Relaxed structures: I4/mmm TiAl3(001) on P-4m2 AlInAs2(001) [zincblende (100)]

5 cells of TiAl3(001) on 4 of AlInAs2(001), with [2-10] along [010]; the film is strained by −3.0% and −3.0% in the plane and +1.1% along its normal. The learned potential PET-MAD placed the film on the substrate, for up to three pairs of terminations. DFT then relaxed up to 6 Å on each side of the interface, with the rest of the substrate held and the rest of the film rigid, and the same atoms of each slab alone.

The strained slab of I4/mmm TiAl3(001) alone (45 Al and 15 Ti atoms), relaxed in r2SCAN+rVV10:
60
Lattice="0 8.2796 0 -8.2796 0 0 0 0 24" pbc="T T F"
Al -2.09 0.188 6.52
Al -7.058 1.844 6.52
Al -3.746 3.5 6.52
Al -0.434 5.156 6.52
Al -5.402 6.812 6.52
Ti -4.574 1.016 6.677
Ti -1.262 2.672 6.677
Ti -6.23 4.328 6.677
Ti -2.918 5.984 6.677
Ti -7.886 7.64 6.677
Al -6.23 0.188 8.785
Al -0.434 1.016 8.785
Al -2.918 1.844 8.785
Al -5.402 2.672 8.785
Al -7.886 3.5 8.785
Al -2.09 4.328 8.785
Al -4.574 5.156 8.785
Al -7.058 5.984 8.785
Al -1.262 6.812 8.785
Al -3.746 7.64 8.785
Al -4.574 1.016 10.932
Al -1.262 2.672 10.932
Al -6.23 4.328 10.932
Al -2.918 5.984 10.932
Al -7.886 7.64 10.932
Ti -2.09 0.188 10.975
Ti -7.058 1.844 10.975
Ti -3.746 3.5 10.975
Ti -0.434 5.156 10.975
Ti -5.402 6.812 10.975
Al -6.23 0.188 13.118
Al -0.435 1.016 13.116
Al -2.918 1.844 13.118
Al -5.402 2.671 13.116
Al -7.886 3.5 13.118
Al -2.091 4.327 13.116
Al -4.574 5.155 13.118
Al -7.058 5.983 13.116
Al -1.262 6.811 13.118
Al -3.747 7.639 13.116
Al -2.091 0.189 15.241
Al -7.058 1.845 15.241
Al -3.747 3.501 15.241
Al -0.435 5.157 15.241
Al -5.402 6.813 15.241
Ti -4.573 1.017 15.287
Ti -1.261 2.673 15.287
Ti -6.229 4.329 15.287
Ti -2.917 5.985 15.287
Ti -7.885 7.641 15.287
Al -6.232 0.191 17.378
Al -0.437 1.02 17.381
Al -2.921 1.847 17.378
Al -5.405 2.676 17.381
Al -7.888 3.503 17.378
Al -2.093 4.332 17.381
Al -4.577 5.159 17.378
Al -7.061 5.988 17.381
Al -1.265 6.815 17.378
Al -3.749 7.644 17.381

The interface (61 Al, 32 As, 16 In and 15 Ti atoms), relaxed in r2SCAN+rVV10:
124
Lattice="0 8.2796 0 -8.2796 0 0 0 0 48" pbc="T T F"
In -0.003 0.006 6.931
In -4.143 4.146 6.931
As -4.138 1.679 7.131
As 0 2.473 7.13
As -8.277 5.818 7.131
As -4.14 6.612 7.13
Al -6.209 2.067 8.558
Al -2.072 2.068 8.56
Al -6.212 6.207 8.56
Al -2.069 6.206 8.558
As -6.192 4.136 9.932
As -2.086 4.137 9.933
As -6.225 8.277 9.933
As -2.053 8.275 9.932
In -4.14 0 11.53
In 0 0 11.53
In -4.14 4.14 11.53
In 0 4.14 11.53
As -4.14 2.07 13.13
As 0 2.07 13.13
As -4.14 6.21 13.13
As 0 6.21 13.13
Al -6.21 2.07 14.479
Al -2.07 2.07 14.479
Al -6.21 6.21 14.479
Al -2.07 6.21 14.479
As -6.21 0 15.827
As -2.07 0 15.827
As -6.21 4.14 15.827
As -2.07 4.14 15.827
In -4.14 0 17.428
In 0 0 17.428
In -4.14 4.14 17.428
In 0 4.14 17.428
As -4.14 2.07 19.029
As 0 2.07 19.029
As -4.14 6.21 19.029
As 0 6.21 19.029
Al -6.21 2.07 20.377
Al -2.07 2.07 20.377
Al -6.21 6.21 20.377
Al -2.07 6.21 20.377
As -6.21 0 21.725
As -2.07 0 21.725
As -6.21 4.14 21.725
As -2.07 4.14 21.725
In -4.14 0 23.326
In 0 0 23.326
In -4.14 4.14 23.326
In 0 4.14 23.326
As -4.155 2.026 24.92
As -8.27 2.114 24.922
As -4.126 6.24 24.928
As -0.021 6.179 24.927
Al -6.211 2.071 26.326
Al -2.075 2.071 26.261
Al -6.214 6.211 26.272
Al -2.073 6.211 26.348
As -1.467 0.044 27.613
As -2.68 4.1 27.613
As -5.837 4.171 27.654
As -6.587 8.252 27.655
In -0.127 4.107 28.194
In -4.016 8.268 28.2
Al -1.273 0.434 30.264
Al -2.899 3.696 30.265
Al -5.459 4.536 30.317
Al -6.992 7.87 30.315
Al -3.814 1.258 30.544
Al -6.226 2.064 30.513
Al -0.357 2.873 30.546
Al -7.891 5.418 30.544
Al -2.089 6.204 30.488
Al -4.564 6.988 30.547
Ti -2.086 2.065 32.431
Ti -5.423 0.397 32.533
Ti -7.029 3.731 32.534
Al -1.242 4.56 32.546
Ti -3.74 5.332 32.459
Ti -0.435 7.077 32.456
Al -2.932 7.849 32.547
Al -7.878 1.25 32.551
Al -4.574 2.878 32.551
Al -6.228 6.204 32.556
Al -1.264 0.407 34.664
Al -3.742 1.24 34.666
Al -6.227 2.065 34.678
Al -0.432 2.889 34.666
Al -2.91 3.722 34.664
Al -5.396 4.544 34.668
Al -7.886 5.378 34.67
Al -2.087 6.205 34.674
Al -4.568 7.031 34.671
Al -7.058 7.865 34.669
Ti -7.882 1.236 36.812
Ti -4.571 2.893 36.812
Ti -1.259 4.548 36.812
Ti -6.226 6.204 36.812
Ti -2.915 7.86 36.812
Al -5.4 0.408 36.868
Al -2.088 2.064 36.868
Al -7.056 3.72 36.868
Al -3.744 5.376 36.868
Al -0.432 7.032 36.868
Al -1.26 0.41 39.021
Al -3.743 1.238 39.021
Al -6.228 2.066 39.021
Al -0.431 2.894 39.021
Al -2.916 3.722 39.021
Al -5.399 4.55 39.021
Al -7.884 5.378 39.021
Al -2.087 6.206 39.021
Al -4.572 7.034 39.021
Al -7.054 7.862 39.021
Ti -5.399 0.409 41.114
Ti -2.087 2.065 41.114
Ti -7.055 3.721 41.114
Ti -3.743 5.377 41.114
Ti -0.431 7.033 41.114
Al -7.884 1.237 41.19
Al -4.572 2.893 41.19
Al -1.26 4.549 41.19
Al -6.228 6.205 41.19
Al -2.916 7.861 41.19

The strained slab of I4/mmm TiAl3(001) alone (45 Al and 15 Ti atoms), relaxed in r2SCAN+rVV10:
60
Lattice="0 8.2796 0 -8.2796 0 0 0 0 24" pbc="T T F"
Al -1.262 0.406 6.639
Al -3.746 1.234 6.639
Al -6.23 2.062 6.639
Al -0.434 2.89 6.639
Al -2.918 3.718 6.639
Al -5.402 4.546 6.639
Al -7.886 5.374 6.639
Al -2.09 6.202 6.639
Al -4.574 7.03 6.639
Al -7.058 7.858 6.639
Ti -5.402 0.406 8.684
Ti -2.09 2.062 8.684
Ti -7.058 3.718 8.684
Ti -3.746 5.374 8.684
Ti -0.434 7.03 8.684
Al -7.886 1.234 8.764
Al -4.574 2.89 8.764
Al -1.262 4.546 8.764
Al -6.23 6.202 8.764
Al -2.918 7.858 8.764
Al -1.262 0.406 10.864
Al -3.746 1.234 10.864
Al -6.23 2.062 10.864
Al -0.434 2.89 10.864
Al -2.918 3.718 10.864
Al -5.402 4.546 10.864
Al -7.886 5.374 10.864
Al -2.09 6.202 10.864
Al -4.574 7.03 10.864
Al -7.058 7.858 10.864
Ti -7.886 1.234 13.002
Ti -4.574 2.89 13.002
Ti -1.262 4.546 13.002
Ti -6.23 6.202 13.002
Ti -2.918 7.858 13.002
Al -5.403 0.406 13.058
Al -2.091 2.062 13.058
Al -7.059 3.718 13.058
Al -3.747 5.374 13.058
Al -0.436 7.03 13.058
Al -1.263 0.408 15.211
Al -3.746 1.236 15.211
Al -6.231 2.064 15.211
Al -0.434 2.892 15.211
Al -2.919 3.72 15.211
Al -5.402 4.548 15.211
Al -7.887 5.376 15.211
Al -2.09 6.203 15.211
Al -4.575 7.031 15.211
Al -7.058 7.859 15.211
Ti -5.402 0.407 17.304
Ti -2.09 2.062 17.304
Ti -7.058 3.718 17.304
Ti -3.746 5.374 17.304
Ti -0.434 7.03 17.304
Al -7.887 1.235 17.38
Al -4.575 2.891 17.38
Al -1.263 4.547 17.38
Al -6.231 6.203 17.38
Al -2.919 7.859 17.38
